Relaxed point defects in Pd2SnBi (Pmmn)

Each is one defect in a periodic cell, named by the atoms that it adds and removes. Nearby atoms may have rearranged, and its site needn't be the most stable one. Unless it was free, the lattice is the bulk crystal's, which may come from another functional.

One interstitial H atom (Bi8HPd16Sn8), relaxed in r2SCAN with the lattice free:
33
Lattice="0.0125 -5.7286 -7.1566 -0.0448 -5.7567 7.1766 -8.3372 5.7173 0.021" pbc="T T T"
Sn -5.316 -1.722 -6.498
Pd -7.272 -0.068 -5.496
Pd -3.114 -2.881 -5.433
Bi -1.023 -4.333 -4.201
Bi -5.241 -4.356 -4.129
Bi -3.146 -1.415 -3.016
Bi -7.364 -1.438 -2.944
Pd -1.103 -8.635 -1.678
Pd -5.273 -2.89 -1.712
Pd -0.939 -2.846 -1.748
Pd -5.225 -0.008 -1.674
Pd -1.115 -5.703 -1.649
Pd -5.198 -5.76 -1.493
Sn -7.346 -4.318 -0.578
Sn -3.071 -4.049 -0.647
Sn -7.307 1.387 -0.582
Sn -3.146 1.427 -0.59
H -4.216 -5.764 0.016
Sn -1.086 -7.209 0.61
Sn -5.253 -1.469 0.602
Sn -1.093 -1.429 0.593
Pd -3.234 -5.768 1.524
Pd -7.329 -2.893 1.709
Pd -7.339 -0.057 1.695
Pd -3.175 -0.035 1.685
Pd -3.168 -2.851 1.755
Pd -7.461 2.803 1.759
Bi -5.255 -4.368 2.973
Bi -1.156 -4.389 2.983
Bi -7.288 -1.41 4.205
Bi -3.189 -1.431 4.215
Pd -5.276 -2.948 5.433
Pd -1.106 -5.742 5.493
